Relaxed crystal structures

SrAu2Al (Pnma), relaxed in r2SCAN:
{"group": "Pnma", "cell": {"a": 7.8, "b": 7.064, "c": 6.467}, "sites": [["Sr", "4c", 0.0172, 0.25, 0.1536], ["Au", "8d", 0.1754, 0.0528, 0.5767], ["Al", "4c", 0.3628, 0.25, 0.8487]]}

Sr4Al7Si16 (P-43n), relaxed in r2SCAN:
{"group": "P-43n", "cell": {"a": 10.554}, "sites": [["Sr", "2a", 0, 0, 0], ["Sr", "6c", 0.25, 0.5, 0], ["Al", "6d", 0.25, 0, 0.5], ["Al", "8e", 0.186, 0.186, 0.186], ["Si", "8e", 0.819, 0.819, 0.819], ["Si", "24i", -0.0054, 0.3062, 0.1125]]}

Sr4Al7Ge16 (P-43n), relaxed in r2SCAN:
{"group": "P-43n", "cell": {"a": 10.776}, "sites": [["Sr", "2a", 0, 0, 0], ["Sr", "6c", 0.25, 0.5, 0], ["Al", "6d", 0.25, 0, 0.5], ["Al", "8e", 0.1848, 0.1848, 0.1848], ["Ge", "8e", 0.8163, 0.8163, 0.8163], ["Ge", "24i", -0.0006, 0.3085, 0.1153]]}

Ba4Al7Ge16 (P-43n), relaxed in r2SCAN:
{"group": "P-43n", "cell": {"a": 10.857}, "sites": [["Ba", "2a", 0, 0, 0], ["Ba", "6c", 0.25, 0.5, 0], ["Al", "6d", 0.25, 0, 0.5], ["Al", "8e", 0.1849, 0.1849, 0.1849], ["Ge", "8e", 0.8157, 0.8157, 0.8157], ["Ge", "24i", -0.0004, 0.3075, 0.1164]]}

Sr3Ga4Al3Ge16 (P-43n), relaxed in r2SCAN:
{"group": "P-43n", "cell": {"a": 10.708}, "sites": [["Sr", "6c", 0.25, 0.5, 0], ["Al", "6d", 0.25, 0, 0.5], ["Ga", "8e", 0.182, 0.182, 0.182], ["Ge", "8e", 0.8166, 0.8166, 0.8166], ["Ge", "24i", -0.0008, 0.3078, 0.1151]]}

Sr4Ga4Al3Ge16 (P-43n), relaxed in r2SCAN:
{"group": "P-43n", "cell": {"a": 10.735}, "sites": [["Sr", "2a", 0, 0, 0], ["Sr", "6c", 0.25, 0.5, 0], ["Al", "6d", 0.25, 0, 0.5], ["Ga", "8e", 0.1838, 0.1838, 0.1838], ["Ge", "8e", 0.8149, 0.8149, 0.8149], ["Ge", "24i", -0.0004, 0.3078, 0.1159]]}

Sr3TlGa4Al3Ge16 (P-43n), relaxed in r2SCAN:
{"group": "P-43n", "cell": {"a": 10.757}, "sites": [["Tl", "2a", 0, 0, 0], ["Sr", "6c", 0.25, 0.5, 0], ["Al", "6d", 0.25, 0, 0.5], ["Ga", "8e", 0.1826, 0.1826, 0.1826], ["Ge", "8e", 0.8148, 0.8148, 0.8148], ["Ge", "24i", -0.0012, 0.3081, 0.1156]]}

Sr6Tl2Ga9Al6Ge31 (R32), relaxed in r2SCAN:
{"group": "R32", "cell": {"a": 15.227, "c": 18.651}, "sites": [["Tl", "6c", 0, 0, 0.2521], ["Sr", "9d", 0.2332, 0, 0], ["Sr", "9e", 0.7906, 0, 0.5], ["Ga", "9d", 0.7519, 0, 0], ["Ge", "9e", 0.252, 0, 0.5], ["Ge", "6c", 0, 0, 0.0672], ["Ge", "6c", 0, 0, 0.4339], ["Ge", "18f", 0.2463, 0.1323, 0.6889], ["Ge", "18f", 0.7551, 0.8793, 0.8123], ["Ge", "18f", 0.8576, 0.0265, 0.8921], ["Ge", "18f", 0.0715, 0.8218, 0.6852], ["Al", "18f", 0.9364, 0.1803, 0.8114], ["Ga", "18f", 0.1483, 0.9832, 0.6095]]}

Sr6Tl2Ga9Al6Ge31 (R3), relaxed in r2SCAN:
{"group": "R3", "cell": {"a": 15.254, "c": 18.601}, "sites": [["Tl", "3a", 0, 0, 0.2506], ["Tl", "3a", 0, 0, 0.7504], ["Sr", "9b", 0.9952, 0.2699, 0.0015], ["Sr", "9b", 0.3581, 0.4599, 0.1518], ["Al", "9b", 0.7522, 0.0002, -0.0001], ["Ge", "9b", 0.2532, 0.0005, 0.5015], ["Ge", "3a", 0, 0, 0.0669], ["Ge", "3a", 0, 0, 0.9328], ["Ge", "3a", 0, 0, 0.4352], ["Ge", "3a", 0, 0, 0.5663], ["Ge", "9b", 0.2466, 0.1282, 0.6908], ["Ge", "9b", 0.1291, 0.2455, 0.3124], ["Ge", "9b", 0.7546, 0.8817, 0.8119], ["Ge", "9b", 0.8812, 0.756, 0.1873], ["Ge", "9b", 0.8606, 0.0292, 0.8919], ["Ge", "9b", 0.0289, 0.8599, 0.1078], ["Ge", "9b", 0.0668, 0.82, 0.6845], ["Ge", "9b", 0.8215, 0.0699, 0.3149], ["Ga", "9b", 0.941, 0.1824, 0.8143], ["Al", "9b", 0.1799, 0.9371, 0.1887], ["Ga", "9b", 0.1438, 0.9813, 0.6092], ["Ga", "9b", 0.9802, 0.1447, 0.3926]]}

Sr7Ga4Al6Ge36 (P23), relaxed in r2SCAN:
{"group": "P23", "cell": {"a": 10.716}, "sites": [["Sr", "1a", 0, 0, 0], ["Sr", "6h", 0.2403, 0.5, 0], ["Al", "6g", 0.2525, 0, 0.5], ["Ga", "4e", 0.1853, 0.1853, 0.1853], ["Ge", "4e", 0.6809, 0.6809, 0.6809], ["Ge", "4e", 0.8136, 0.8136, 0.8136], ["Ge", "4e", 0.3166, 0.3166, 0.3166], ["Ge", "12j", 0, 0.3079, 0.117], ["Ge", "12j", 0.807, 0.4991, 0.6159]]}

Sr4Ga2Al3Ge18 (P23), relaxed in r2SCAN:
{"group": "P23", "cell": {"a": 10.75}, "sites": [["Sr", "1a", 0, 0, 0], ["Sr", "1b", 0.5, 0.5, 0.5], ["Sr", "6h", 0.2403, 0.5, 0], ["Al", "6g", 0.2504, 0, 0.5], ["Ga", "4e", 0.1839, 0.1839, 0.1839], ["Ge", "4e", 0.6835, 0.6835, 0.6835], ["Ge", "4e", 0.8154, 0.8154, 0.8154], ["Ge", "4e", 0.3149, 0.3149, 0.3149], ["Ge", "12j", 0.0003, 0.308, 0.117], ["Ge", "12j", 0.808, 0.4993, 0.6166]]}

Sr4Ga7Al3Ge13 (P-43n), relaxed in r2SCAN:
{"group": "P-43n", "cell": {"a": 10.674}, "sites": [["Sr", "8e", 0.1821, 0.1821, 0.1821], ["Ge", "2a", 0, 0, 0], ["Ga", "8e", 0.3663, 0.3663, 0.3663], ["Al", "6c", 0.25, 0.5, 0], ["Ga", "6d", 0.25, 0, 0.5], ["Ge", "24i", 0.4164, 0.4158, 0.1459]]}

Sr4In3Ga4Al3Ge13 (P-43n), relaxed in r2SCAN:
{"group": "P-43n", "cell": {"a": 10.843}, "sites": [["Sr", "8e", 0.1817, 0.1817, 0.1817], ["Ge", "2a", 0, 0, 0], ["Ga", "8e", 0.3684, 0.3684, 0.3684], ["Al", "6c", 0.25, 0.5, 0], ["In", "6d", 0.25, 0, 0.5], ["Ge", "24i", 0.4104, 0.4259, 0.1526]]}
